Relaxed point defects in B3N3Cu2I2 (P321)

Each is one defect in a periodic cell, named by the atoms that it adds and removes. Nearby atoms may have rearranged, and its site needn't be the most stable one. Unless it was free, the lattice is the bulk crystal's, which may come from another functional.

One Cu vacancy (B21Cu13I14N21, charge -1), loosely relaxed in r2SCAN+rVV10:
69
Lattice="2.1516 11.1802 0 -8.6065 7.4534 0 -2.1516 3.7267 10.6805" pbc="T T T"
B -0.721 1.239 0.009
N -1.439 2.481 0.004
N -3.59 3.724 0.01
B -0.721 3.722 0.002
N 0.713 3.723 0.003
N -5.742 7.45 0.005
B -7.177 7.45 0.007
N -7.894 8.692 0.014
B -5.026 8.692 0.004
B -7.177 9.934 0.015
N -5.742 9.935 0.017
B -5.026 11.176 -0.001
B -0.721 13.661 0.002
B -2.873 14.904 0
N -5.742 17.388 0.002
I -2.134 6.248 3.451
I -6.439 6.251 3.482
I 0.026 9.946 3.483
I -4.261 9.971 3.493
I -6.43 13.648 3.526
I -2.142 13.701 3.516
I -8.622 9.955 3.737
Cu -4.275 5.092 4.549
Cu -2.096 8.71 4.553
Cu -6.432 8.759 4.641
Cu -4.226 12.417 4.551
Cu -0.032 12.423 4.631
Cu -8.624 12.464 4.624
Cu -6.432 16.156 4.569
Cu -2.106 6.186 6.048
Cu -0.037 9.947 6.058
Cu -4.379 9.951 6.101
Cu -2.137 13.481 6.109
Cu -6.54 13.72 6.108
Cu -4.202 17.389 6.097
I -2.17 8.683 7.123
I -4.359 12.422 7.147
I -2.102 16.056 7.127
I -6.431 16.207 7.124
I -6.367 8.628 7.19
I -0.063 12.325 7.206
I -8.61 12.545 7.197
B -5.025 8.692 10.674
N -3.59 8.692 10.669
B -7.177 9.934 10.677
N -5.742 9.935 10.671
B -2.873 9.934 10.662
N -1.439 9.935 10.664
B -5.025 11.176 10.665
N -3.59 11.177 10.659
B -0.722 11.176 10.67
N -5.742 12.419 10.671
B -2.873 12.418 10.664
N -1.439 12.419 10.677
B -5.025 13.661 10.667
N -3.591 13.661 10.663
B -0.722 13.661 10.678
N -5.742 14.904 10.671
B -2.873 14.903 10.67
N -1.439 14.904 10.679
B -9.329 16.144 10.673
N -7.894 16.146 10.673
B -5.025 16.146 10.671
N -3.59 16.146 10.671
B -7.177 17.388 10.674
N -5.742 17.388 10.674
N -7.893 18.63 10.678
B -7.177 19.872 10.678
N -5.742 19.872 10.679
